Relaxed point defects in ZrMgCu2O4 (Pbcm)

Each is one defect in a periodic cell, named by the atoms that it adds and removes. Nearby atoms may have rearranged, and its site needn't be the most stable one. Unless it was free, the lattice is the bulk crystal's, which may come from another functional.

Mg in place of one O atom (Cu32Mg17O63Zr16, charge +2), loosely relaxed in r2SCAN:
128
Lattice="-12.767 0 0 -6.3835 -11.0567 0 -6.3835 0 11.401" pbc="T T T"
Mg -15.205 -9.684 0.002
Mg -10.415 -6.943 0.003
Zr -7.396 -6.908 0.026
Zr -11.883 -4.164 0.045
Zr -5.529 -4.167 0.039
Mg -16.713 -6.902 0.063
O -16.771 -10.65 0.972
O -10.392 -10.651 1.005
O -7.219 -10.665 0.959
O -13.577 -10.619 0.99
O -15.154 -7.859 1.038
O -12.033 -7.853 1.017
O -8.871 -7.895 1.017
O -13.582 -5.084 1.02
O -10.375 -5.111 1.037
O -7.268 -5.047 1.01
O -2.424 -2.35 1.004
O -12.03 -2.305 1.013
O -8.804 -2.34 0.991
O -5.64 -2.305 1.011
O -4.179 -5.174 1.262
Cu -18.608 -8.392 2.35
Cu -19.918 -10.563 2.787
Cu -10.41 -10.6 2.833
Cu -16.835 -10.52 2.784
Cu -13.48 -10.541 2.822
Cu -8.739 -7.885 2.841
Cu -7.539 -4.895 2.827
Cu -16.004 -4.586 2.847
Cu -8.781 -2.43 2.815
Cu -15.111 -2.305 2.827
Cu -12.014 -2.314 2.849
Cu -5.622 -2.242 2.839
Cu -15.131 -7.874 2.865
Cu -12.016 -7.885 2.858
Cu -10.3 -5.069 2.864
Cu -13.538 -5.031 2.85
Mg -18.002 -6.108 3.244
O -18.353 -7.72 4.497
O -19.934 -10.582 4.621
O -16.682 -10.605 4.602
O -16.825 -5.11 4.577
O -6.988 -5.131 4.586
O -8.785 -2.36 4.638
O -15.106 -2.289 4.647
O -10.363 -10.573 4.661
O -13.51 -10.534 4.657
O -15.151 -7.827 4.692
O -11.96 -7.818 4.699
O -8.747 -7.82 4.672
O -10.333 -5.074 4.691
O -13.514 -5.048 4.681
O -11.964 -2.293 4.684
O -5.557 -2.327 4.667
Zr -18.219 -9.622 5.491
Mg -16.695 -1.359 5.642
Zr -7.269 -1.348 5.563
Mg -15.162 -9.666 5.711
Mg -8.779 -9.658 5.67
Zr -13.631 -6.901 5.709
Mg -10.332 -6.893 5.7
Mg -15.14 -4.126 5.682
Zr -11.834 -4.133 5.731
Mg -8.795 -4.118 5.723
Mg -10.331 -1.363 5.685
Zr -11.827 -9.666 5.768
Mg -16.682 -6.913 5.787
Zr -7.275 -6.915 5.756
Zr -18.225 -4.106 5.83
Zr -13.624 -1.349 5.756
O -11.942 -0.386 6.649
O -19.859 -8.769 6.662
O -16.785 -8.75 6.68
O -13.537 -8.749 6.744
O -18.318 -6.011 6.725
O -15.153 -5.932 6.713
O -8.747 -5.921 6.734
O -16.665 -3.182 6.701
O -13.53 -3.22 6.717
O -10.345 -3.178 6.749
O -7.165 -3.225 6.675
O -8.738 -0.458 6.676
O -5.592 -0.5 6.681
O -15.164 -0.406 6.7
O -10.323 -8.697 6.76
O -11.966 -5.984 6.774
Cu -19.851 -8.791 8.505
Cu -16.821 -8.756 8.516
Cu -15.17 -5.961 8.54
Cu -7.179 -3.269 8.515
Cu -16.734 -3.205 8.533
Cu -13.548 -3.245 8.544
Cu -8.805 -0.478 8.503
Cu -5.607 -0.516 8.508
Cu -15.165 -0.442 8.524
Cu -11.979 -0.412 8.494
Cu -13.465 -8.717 8.581
Cu -10.445 -8.647 8.595
Cu -11.976 -6.108 8.629
Cu -18.352 -6.03 8.561
Cu -8.818 -5.914 8.572
Cu -10.347 -3.234 8.578
O -19.964 -8.783 10.343
O -16.784 -8.757 10.348
O -18.384 -0.534 10.341
O -12.008 -0.493 10.336
O -8.838 -0.475 10.331
O -15.215 -0.448 10.348
O -23.202 -8.674 10.444
O -13.537 -8.737 10.426
O -21.62 -5.957 10.412
O -18.383 -6.01 10.391
O -15.223 -6.002 10.37
O -19.95 -3.293 10.351
O -13.562 -3.282 10.37
O -10.39 -3.289 10.414
O -16.792 -3.239 10.359
O -12.003 -6.097 10.504
Zr -24.666 -9.773 11.319
Zr -20.066 -6.943 11.343
Zr -13.698 -1.393 11.333
Zr -7.334 -1.431 11.316
Zr -18.268 -9.705 11.39
Mg -15.217 -9.709 11.381
Mg -8.797 -4.163 11.38
Mg -15.226 -4.147 11.359
Mg -16.754 -1.426 11.391
Mg -10.398 -1.41 11.384

Mg in place of one O atom (Cu32Mg17O63Zr16, charge +4), loosely relaxed in r2SCAN:
128
Lattice="-12.767 0 0 -6.3835 -11.0567 0 -6.3835 0 11.401" pbc="T T T"
Mg -8.807 -9.637 0.006
Zr -7.282 -1.361 0.009
Mg -3.954 -1.34 0.007
Zr -11.881 -9.655 0.128
Zr -11.832 -4.069 0.104
Zr -18.256 -9.582 0.189
O -13.535 -5.124 0.919
O -7.157 -10.57 1.05
O -8.778 -7.811 0.986
O -12.132 -7.704 0.974
O -5.626 -7.638 0.983
O -10.342 -5.093 1.024
O -3.986 -5.088 0.951
O -7.178 -5.029 0.961
O -8.826 -2.311 1.008
O -5.61 -2.258 1.018
O -2.328 -2.273 0.99
O -11.939 -2.211 1.004
O -13.617 -10.556 1.054
O -10.358 -10.589 1.059
O -16.65 -9.953 1.512
Cu -8.714 -7.867 2.813
Cu -12.133 -7.738 2.811
Cu -5.955 -7.533 2.801
Cu -16.769 -5.126 2.761
Cu -10.411 -5.1 2.843
Cu -7.173 -5.113 2.787
Cu -13.39 -4.996 2.75
Cu -8.815 -2.368 2.834
Cu -15.135 -2.28 2.813
Cu -11.935 -2.303 2.833
Cu -10.275 -0.429 2.799
Cu -13.525 -10.684 2.884
Cu -10.36 -10.664 2.882
Cu -19.969 -10.609 2.884
Cu -5.606 -2.225 2.851
Cu -14.942 -6.699 3.098
Mg -16.608 -8.981 3.352
O -15.263 -7.958 4.48
O -16.788 -10.533 4.607
O -18.28 -7.978 4.564
O -12.004 -7.902 4.634
O -8.797 -7.934 4.635
O -16.749 -5.14 4.579
O -13.538 -5.107 4.579
O -7.166 -5.092 4.613
O -15.181 -2.354 4.634
O -10.362 -10.661 4.705
O -19.896 -10.608 4.717
O -13.553 -10.643 4.714
O -10.363 -5.138 4.66
O -8.77 -2.353 4.656
O -11.969 -2.335 4.659
O -5.608 -2.307 4.679
Zr -7.287 -6.954 5.587
Mg -15.177 -4.188 5.63
Mg -21.569 -9.716 5.721
Zr -11.848 -9.729 5.728
Zr -13.646 -6.969 5.673
Mg -10.344 -6.971 5.669
Mg -16.747 -6.945 5.702
Zr -18.243 -4.171 5.652
Zr -11.847 -4.179 5.704
Mg -8.792 -4.199 5.682
Mg -16.737 -1.421 5.718
Zr -13.694 -1.43 5.66
Mg -10.345 -1.436 5.692
Mg -15.166 -9.746 5.786
Zr -7.281 -1.429 5.754
Zr -18.283 -9.751 5.902
O -18.361 -6.068 6.614
O -12.016 -6.075 6.645
O -15.167 -6.025 6.631
O -19.937 -8.754 6.741
O -13.582 -8.779 6.705
O -16.714 -8.74 6.739
O -8.741 -6.05 6.681
O -16.733 -3.277 6.677
O -13.558 -3.297 6.67
O -10.349 -3.263 6.716
O -7.154 -3.313 6.705
O -11.959 -0.566 6.742
O -15.148 -0.49 6.743
O -8.829 -0.49 6.725
O -10.376 -8.761 6.771
O -5.608 -0.508 6.782
Cu -18.26 -5.991 8.434
Cu -8.767 -6.081 8.511
Cu -15.202 -5.96 8.467
Cu -12.092 -5.986 8.462
Cu -16.722 -3.28 8.5
Cu -13.56 -3.259 8.508
Cu -10.365 -3.179 8.541
Cu -7.134 -3.243 8.538
Cu -8.81 -0.445 8.549
Cu -13.517 -8.769 8.552
Cu -20.063 -8.742 8.585
Cu -16.774 -8.702 8.575
Cu -10.304 -8.721 8.616
Cu -11.974 -0.498 8.583
Cu -15.22 -0.433 8.568
Cu -5.514 -0.407 8.622
O -18.227 -5.882 10.259
O -15.21 -5.929 10.299
O -12.052 -5.892 10.276
O -16.766 -3.26 10.33
O -13.563 -3.171 10.349
O -13.483 -8.761 10.394
O -20.059 -8.743 10.449
O -16.842 -8.7 10.408
O -21.594 -6.01 10.362
O -19.883 -3.217 10.374
O -10.352 -3.154 10.371
O -15.234 -0.438 10.413
O -12.021 -0.389 10.417
O -8.805 -0.364 10.371
O -23.077 -8.681 10.487
O -18.239 -0.338 10.483
Zr -19.83 -6.776 10.979
Mg -10.507 -6.779 11.162
Mg -16.723 -1.486 11.236
Mg -21.588 -9.752 11.347
Zr -13.709 -6.864 11.275
Mg -15.178 -4.139 11.349
Zr -7.276 -1.32 11.283
Mg -16.709 -6.877 11.393
Zr -11.888 -4.075 11.356
Mg -8.792 -4.11 11.381

Mg in place of one O atom (Cu32Mg17O63Zr16, charge -2), loosely relaxed in r2SCAN:
128
Lattice="-12.767 0 0 -6.3835 -11.0567 0 -6.3835 0 11.401" pbc="T T T"
Mg -8.796 -9.66 0.005
Zr -7.294 -6.907 0.033
Mg -15.139 -4.128 0.001
Mg -8.794 -4.134 0
Zr -7.268 -1.372 0.004
Zr -0.871 -1.369 0.076
Zr -13.577 -6.854 0.377
O -7.118 -10.522 0.945
O -13.539 -10.608 1.022
O -10.371 -10.61 1.048
O -16.811 -10.528 1.014
O -11.823 -7.862 1.036
O -5.581 -7.866 1.038
O -10.354 -5.05 1.006
O -3.996 -5.071 0.986
O -7.152 -5.026 1.038
O -13.48 -4.862 1.013
O -11.938 -2.314 1.033
O -8.786 -2.289 1.028
O -5.584 -2.28 0.991
O -2.425 -2.316 1.025
O -8.803 -7.826 1.051
Mg -16.807 -8.754 2.008
Cu -14.805 -7.611 2.681
Cu -19.897 -10.54 2.786
Cu -13.591 -5.542 2.841
Cu -16.684 -5.205 2.814
Cu -10.336 -5.084 2.84
Cu -15.226 -2.28 2.843
Cu -5.558 -2.237 2.819
Cu -10.444 -0.044 2.837
Cu -10.427 -10.647 2.896
Cu -13.496 -10.522 2.867
Cu -8.717 -7.773 2.871
Cu -12.363 -7.651 2.892
Cu -6.115 -7.607 2.882
Cu -7.201 -5.149 2.874
Cu -11.912 -2.266 2.86
Cu -8.867 -2.307 2.853
O -16.785 -10.682 4.645
O -19.955 -10.574 4.63
O -15.315 -7.915 4.599
O -16.766 -5.12 4.64
O -5.607 -2.342 4.635
O -13.533 -10.577 4.7
O -10.42 -10.596 4.726
O -11.879 -7.912 4.741
O -18.452 -7.824 4.691
O -8.706 -7.797 4.689
O -10.36 -5.084 4.674
O -7.181 -5.12 4.712
O -13.539 -4.903 4.667
O -15.204 -2.321 4.663
O -11.979 -2.292 4.686
O -8.799 -2.339 4.671
Zr -13.673 -6.944 5.348
Zr -18.26 -9.682 5.666
Mg -15.186 -9.66 5.67
Mg -8.823 -9.675 5.655
Mg -16.708 -6.927 5.709
Mg -10.349 -6.921 5.697
Zr -18.25 -4.158 5.668
Mg -15.174 -4.174 5.697
Zr -11.896 -4.192 5.735
Mg -8.805 -4.144 5.705
Zr -13.684 -1.393 5.655
Mg -10.359 -1.404 5.732
Mg -3.99 -1.373 5.68
Zr -7.265 -1.348 5.672
Zr -7.302 -6.922 5.893
Zr -11.862 -9.641 6.012
O -13.653 -8.675 6.618
O -15.114 -6 6.649
O -16.79 -8.767 6.712
O -10.195 -8.663 6.728
O -12.019 -6.025 6.673
O -7.167 -3.256 6.692
O -16.744 -3.242 6.701
O -13.562 -3.19 6.734
O -10.369 -3.196 6.73
O -5.608 -0.625 6.703
O -12.015 -0.466 6.707
O -15.159 -0.448 6.707
O -8.79 -0.444 6.721
O -19.902 -8.803 6.803
O -18.334 -6.005 6.756
O -8.809 -5.925 6.82
Cu -11.916 -11.02 8.52
Cu -13.136 -8.927 8.47
Cu -16.788 -8.775 8.534
Cu -12.105 -6.031 8.5
Cu -15.084 -5.944 8.487
Cu -7.176 -3.277 8.522
Cu -16.682 -3.232 8.524
Cu -10.353 -3.173 8.546
Cu -15.213 -0.417 8.527
Cu -11.982 -0.448 8.538
Cu -10.657 -8.93 8.568
Cu -18.432 -6.058 8.598
Cu -13.576 -3.264 8.558
Cu -8.783 -0.416 8.552
Cu -19.924 -8.668 8.66
Cu -8.643 -5.999 8.657
O -15.129 -5.96 10.348
O -12.008 -5.981 10.346
O -19.935 -3.18 10.348
O -16.684 -3.18 10.348
O -16.718 -8.746 10.354
O -13.667 -8.659 10.354
O -18.357 -6.035 10.438
O -13.557 -3.23 10.39
O -10.335 -3.2 10.368
O -18.359 -0.624 10.381
O -11.977 -0.461 10.37
O -15.166 -0.448 10.358
O -8.75 -0.438 10.386
O -19.968 -8.67 10.526
O -22.994 -8.639 10.488
O -21.438 -6.027 10.507
Zr -11.942 -9.691 10.924
Mg -10.364 -6.803 11.245
Mg -21.519 -9.727 11.304
Zr -18.24 -4.135 11.297
Zr -18.23 -9.635 11.397
Mg -16.709 -6.901 11.382
Zr -11.858 -4.119 11.363
Mg -16.74 -1.375 11.392
Mg -10.33 -1.359 11.385

Mg in place of one O atom (Cu32Mg17O63Zr16, charge -4), loosely relaxed in r2SCAN:
128
Lattice="-12.767 0 0 -6.3835 -11.0567 0 -6.3835 0 11.401" pbc="T T T"
Mg -8.822 -9.647 0.025
Zr -7.281 -1.354 0.076
Zr -0.893 -1.386 0.101
Zr -13.634 -6.877 0.342
Zr -7.376 -6.86 0.33
O -7.157 -10.558 0.949
O -10.425 -10.618 1.047
O -16.775 -10.544 1.019
O -13.57 -10.539 1.026
O -15.325 -7.931 1.049
O -11.886 -7.862 0.992
O -8.982 -7.879 1.001
O -10.415 -5.05 1.006
O -3.978 -5.067 0.97
O -13.526 -4.879 0.975
O -7.193 -4.825 0.988
O -11.966 -2.341 1.045
O -8.833 -2.276 1.032
O -5.591 -2.273 1.003
O -2.46 -2.328 1.02
Mg -16.767 -8.78 2.074
Cu -6.058 -7.623 2.634
Cu -19.817 -10.469 2.784
Cu -8.5 -7.59 2.831
Cu -7.189 -5.543 2.823
Cu -13.482 -5.432 2.846
Cu -16.78 -5.168 2.811
Cu -10.408 -5.126 2.845
Cu -15.275 -2.311 2.837
Cu -5.535 -2.206 2.834
Cu -10.454 -0.06 2.85
Cu -10.496 -10.667 2.903
Cu -13.475 -10.543 2.869
Cu -12.26 -7.587 2.901
Cu -14.647 -7.481 2.868
Cu -11.91 -2.306 2.87
Cu -8.908 -2.279 2.856
O -19.943 -10.579 4.621
O -18.324 -7.904 4.624
O -15.331 -7.931 4.606
O -16.792 -5.093 4.647
O -16.807 -10.683 4.656
O -13.551 -10.561 4.7
O -10.463 -10.612 4.742
O -8.892 -7.919 4.668
O -10.402 -5.09 4.685
O -13.537 -4.896 4.709
O -7.164 -4.898 4.67
O -15.218 -2.327 4.655
O -11.972 -2.314 4.697
O -8.83 -2.329 4.671
O -5.596 -2.334 4.654
O -11.902 -7.899 4.787
Zr -7.288 -6.901 5.343
Zr -13.675 -6.938 5.389
Zr -13.683 -1.381 5.6
Zr -7.264 -1.365 5.629
Mg -15.209 -9.676 5.674
Mg -8.847 -9.665 5.681
Zr -18.295 -9.643 5.732
Mg -16.738 -6.932 5.701
Mg -15.193 -4.168 5.702
Mg -8.798 -4.153 5.71
Mg -10.364 -1.393 5.739
Mg -4.003 -1.376 5.693
Mg -10.33 -6.947 5.757
Zr -18.281 -4.179 5.752
Zr -11.896 -4.201 5.79
Zr -11.904 -9.652 6.033
O -13.688 -8.661 6.646
O -16.751 -8.771 6.712
O -19.937 -8.731 6.678
O -18.394 -6.047 6.679
O -15.135 -6.001 6.675
O -8.706 -5.988 6.676
O -16.729 -3.212 6.713
O -13.575 -3.173 6.721
O -10.352 -3.197 6.739
O -7.19 -3.205 6.717
O -5.638 -0.631 6.719
O -15.146 -0.452 6.702
O -12.026 -0.489 6.711
O -8.775 -0.447 6.723
O -10.254 -8.706 6.773
O -12.025 -6.023 6.754
Cu -12.076 -11.001 8.539
Cu -13.26 -8.898 8.538
Cu -16.774 -8.811 8.517
Cu -19.906 -8.64 8.536
Cu -18.509 -6.062 8.528
Cu -15.087 -5.963 8.534
Cu -8.588 -5.984 8.523
Cu -7.195 -3.279 8.533
Cu -16.702 -3.224 8.529
Cu -13.576 -3.164 8.538
Cu -12.039 -0.461 8.54
Cu -15.15 -0.445 8.527
Cu -10.756 -8.944 8.565
Cu -12.143 -6.097 8.598
Cu -10.371 -3.18 8.55
Cu -8.734 -0.377 8.557
O -16.734 -8.769 10.321
O -16.711 -3.171 10.349
O -23.117 -8.651 10.422
O -19.949 -8.691 10.405
O -21.43 -5.977 10.386
O -18.404 -6.032 10.385
O -15.156 -5.936 10.401
O -19.965 -3.175 10.352
O -10.37 -3.178 10.363
O -13.562 -3.139 10.358
O -18.378 -0.664 10.402
O -12.011 -0.467 10.372
O -15.155 -0.435 10.361
O -8.761 -0.428 10.393
O -13.606 -8.578 10.499
O -12.036 -6.062 10.463
Zr -11.989 -9.72 10.947
Mg -10.278 -6.818 11.209
Mg -21.553 -9.657 11.253
Zr -18.257 -9.63 11.344
Mg -16.751 -6.902 11.32
Zr -18.268 -4.15 11.275
Mg -15.201 -4.108 11.373
Zr -11.906 -4.15 11.353
Mg -8.79 -4.126 11.358
Mg -16.75 -1.368 11.392
Mg -10.363 -1.359 11.383

Mg in place of one O atom (Cu32Mg17O63Zr16, charge +3, atomic moments summing to 0.6 μB), loosely relaxed in r2SCAN:
128
Lattice="-12.767 0 0 -6.3835 -11.0567 0 -6.3835 0 11.401" pbc="T T T"
Mg -15.195 -9.72 0.016
Mg -8.799 -9.638 0.005
Mg -3.96 -1.344 0.007
Zr -11.864 -9.658 0.085
Zr -11.841 -4.087 0.081
Zr -18.26 -9.586 0.153
O -13.549 -5.038 0.944
O -7.165 -10.563 1.045
O -8.766 -7.807 0.983
O -12.013 -7.737 0.979
O -5.649 -7.66 0.988
O -10.344 -5.08 1.026
O -3.992 -5.062 0.971
O -7.188 -5.042 0.958
O -8.819 -2.306 1.006
O -5.615 -2.251 1.019
O -2.347 -2.267 0.997
O -11.952 -2.232 1.014
O -13.58 -10.571 1.054
O -10.359 -10.59 1.058
O -16.698 -10.047 1.481
Cu -14.719 -7.236 2.62
Cu -12.105 -7.774 2.808
Cu -8.711 -7.847 2.815
Cu -5.952 -7.54 2.809
Cu -16.644 -5.23 2.783
Cu -13.549 -5.051 2.778
Cu -7.212 -5.129 2.789
Cu -8.826 -2.361 2.832
Cu -15.15 -2.277 2.821
Cu -11.957 -2.326 2.846
Cu -10.357 -0.456 2.815
Cu -10.367 -10.66 2.887
Cu -19.981 -10.6 2.881
Cu -13.488 -10.644 2.885
Cu -10.362 -5.088 2.852
Cu -5.608 -2.184 2.851
Mg -16.58 -8.985 3.288
O -15.238 -7.939 4.43
O -16.789 -10.508 4.591
O -18.294 -7.954 4.581
O -11.978 -7.902 4.634
O -8.789 -7.912 4.643
O -16.74 -5.144 4.606
O -13.542 -5.058 4.606
O -7.172 -5.086 4.619
O -15.193 -2.342 4.643
O -19.904 -10.591 4.714
O -13.541 -10.624 4.716
O -10.378 -10.637 4.715
O -10.372 -5.113 4.674
O -11.975 -2.339 4.673
O -8.776 -2.338 4.656
O -5.606 -2.291 4.678
Zr -13.682 -6.949 5.531
Zr -7.288 -6.934 5.618
Zr -18.232 -4.168 5.629
Zr -13.692 -1.42 5.647
Mg -8.805 -9.703 5.721
Mg -10.349 -6.953 5.674
Mg -16.741 -6.929 5.688
Mg -15.178 -4.185 5.654
Mg -8.797 -4.182 5.685
Mg -16.739 -1.406 5.724
Mg -10.35 -1.425 5.69
Zr -7.279 -1.418 5.74
Mg -15.162 -9.726 5.769
Zr -11.854 -9.708 5.779
Zr -11.86 -4.187 5.756
Zr -18.281 -9.731 5.888
O -12.037 -6.082 6.641
O -18.362 -6.046 6.641
O -15.14 -6.046 6.63
O -16.707 -8.725 6.718
O -13.587 -8.738 6.678
O -8.752 -6.031 6.697
O -16.741 -3.266 6.683
O -13.569 -3.269 6.688
O -7.153 -3.296 6.694
O -10.343 -3.238 6.725
O -11.958 -0.547 6.727
O -8.825 -0.471 6.714
O -19.934 -8.745 6.754
O -10.358 -8.743 6.784
O -15.143 -0.479 6.751
O -5.609 -0.502 6.788
Cu -13.535 -8.738 8.524
Cu -8.756 -6.075 8.53
Cu -18.345 -6.003 8.474
Cu -15.187 -5.983 8.464
Cu -12.08 -6.008 8.467
Cu -16.73 -3.259 8.506
Cu -13.56 -3.251 8.521
Cu -10.369 -3.166 8.549
Cu -7.131 -3.239 8.527
Cu -8.816 -0.431 8.542
Cu -20.056 -8.71 8.605
Cu -16.743 -8.707 8.555
Cu -10.293 -8.704 8.629
Cu -11.957 -0.5 8.566
Cu -15.219 -0.411 8.581
Cu -5.518 -0.419 8.625
O -18.315 -5.926 10.314
O -15.227 -5.929 10.295
O -12.025 -5.907 10.291
O -16.764 -3.244 10.333
O -13.491 -8.762 10.368
O -16.8 -8.718 10.385
O -21.599 -5.995 10.376
O -19.891 -3.199 10.361
O -13.565 -3.181 10.357
O -10.361 -3.154 10.376
O -15.238 -0.408 10.431
O -12.009 -0.407 10.397
O -8.799 -0.373 10.367
O -23.077 -8.678 10.497
O -20.044 -8.743 10.47
O -18.253 -0.356 10.481
Zr -19.922 -6.806 11.155
Zr -13.709 -6.864 11.25
Mg -10.474 -6.788 11.252
Mg -16.728 -1.472 11.266
Zr -7.282 -1.328 11.306
Mg -16.72 -6.883 11.39
Mg -15.182 -4.137 11.356
Zr -11.884 -4.084 11.384
Mg -8.799 -4.099 11.381
Zr -13.665 -1.36 11.394

Mg in place of one O atom (Cu32Mg17O63Zr16, charge +1, atomic moments summing to 0.7 μB), loosely relaxed in r2SCAN:
128
Lattice="-12.767 0 0 -6.3835 -11.0567 0 -6.3835 0 11.401" pbc="T T T"
Zr -5.517 -4.168 0.006
Mg -16.715 -6.915 0.06
Zr -7.371 -6.922 0.056
Zr -11.883 -4.17 0.072
Zr -18.275 -9.791 0.151
O -7.284 -10.723 0.948
O -16.674 -10.722 0.975
O -13.555 -10.609 0.99
O -10.409 -10.642 1.003
O -15.148 -7.871 1.036
O -12.027 -7.868 1.011
O -8.874 -7.899 1.022
O -13.583 -5.095 1.026
O -10.363 -5.125 1.036
O -7.248 -5.023 1.006
O -8.803 -2.366 0.984
O -12.04 -2.307 0.999
O -5.619 -2.307 1.006
O -2.399 -2.338 0.99
O -4.112 -5.115 1.211
Cu -18.575 -8.353 2.423
Cu -10.439 -10.597 2.835
Cu -19.749 -10.51 2.783
Cu -13.459 -10.524 2.826
Cu -17.03 -10.407 2.784
Cu -8.725 -7.864 2.847
Cu -7.534 -4.909 2.828
Cu -8.775 -2.446 2.807
Cu -15.096 -2.282 2.818
Cu -12.033 -2.314 2.835
Cu -5.595 -2.235 2.835
Cu -15.136 -7.887 2.865
Cu -12.021 -7.895 2.86
Cu -10.299 -5.09 2.861
Cu -13.557 -5.04 2.855
Cu -16.038 -4.524 2.85
Mg -17.995 -6.078 3.22
O -18.348 -7.635 4.529
O -19.989 -10.617 4.637
O -16.639 -10.642 4.604
O -16.838 -5.086 4.572
O -7.037 -5.095 4.614
O -8.785 -2.366 4.629
O -15.108 -2.289 4.642
O -10.385 -10.561 4.668
O -13.504 -10.522 4.665
O -15.15 -7.827 4.693
O -11.971 -7.827 4.709
O -8.748 -7.816 4.681
O -13.527 -5.058 4.685
O -10.338 -5.086 4.687
O -11.977 -2.301 4.67
O -5.554 -2.314 4.664
Zr -18.228 -9.631 5.343
Zr -7.273 -1.345 5.547
Mg -16.7 -1.357 5.636
Mg -15.184 -9.67 5.722
Mg -8.784 -9.661 5.674
Zr -13.64 -6.904 5.724
Mg -10.335 -6.897 5.709
Mg -15.144 -4.122 5.682
Zr -11.84 -4.134 5.713
Mg -8.786 -4.127 5.708
Mg -10.335 -1.361 5.676
Zr -11.833 -9.666 5.807
Mg -16.703 -6.92 5.787
Zr -7.27 -6.918 5.773
Zr -18.241 -4.096 5.831
Zr -13.626 -1.34 5.773
O -19.848 -8.781 6.635
O -16.821 -8.765 6.64
O -11.94 -0.382 6.622
O -18.325 -5.987 6.74
O -15.171 -5.933 6.714
O -8.756 -5.92 6.74
O -16.671 -3.181 6.7
O -13.534 -3.232 6.713
O -10.35 -3.183 6.731
O -7.171 -3.208 6.679
O -8.732 -0.468 6.672
O -5.605 -0.503 6.699
O -15.19 -0.414 6.701
O -13.546 -8.744 6.775
O -10.324 -8.695 6.789
O -11.97 -5.983 6.771
Cu -19.823 -8.808 8.481
Cu -16.859 -8.78 8.48
Cu -15.166 -5.961 8.544
Cu -7.184 -3.271 8.516
Cu -16.737 -3.212 8.532
Cu -13.546 -3.244 8.538
Cu -15.164 -0.463 8.519
Cu -8.817 -0.489 8.491
Cu -5.609 -0.495 8.534
Cu -11.974 -0.384 8.471
Cu -13.424 -8.71 8.621
Cu -10.476 -8.663 8.634
Cu -11.977 -6.117 8.625
Cu -18.356 -6.021 8.572
Cu -8.818 -5.922 8.574
Cu -10.342 -3.227 8.561
O -19.968 -8.781 10.323
O -16.772 -8.754 10.32
O -19.946 -3.328 10.348
O -15.178 -0.473 10.335
O -12.014 -0.498 10.319
O -8.874 -0.467 10.311
O -21.614 -5.972 10.41
O -18.378 -6.017 10.399
O -15.196 -6.009 10.375
O -16.798 -3.257 10.358
O -13.553 -3.267 10.363
O -10.379 -3.273 10.394
O -18.369 -0.509 10.371
O -23.248 -8.716 10.489
O -13.49 -8.743 10.474
O -11.995 -6.093 10.498
Zr -7.33 -1.423 11.235
Zr -18.262 -9.707 11.347
Zr -20.062 -6.947 11.347
Mg -15.216 -4.158 11.347
Mg -21.591 -9.7 11.378
Mg -15.212 -9.713 11.38
Mg -16.784 -6.947 11.393
Mg -8.807 -4.169 11.398
Mg -16.743 -1.434 11.364
Zr -13.69 -1.392 11.371
Mg -10.387 -1.407 11.388
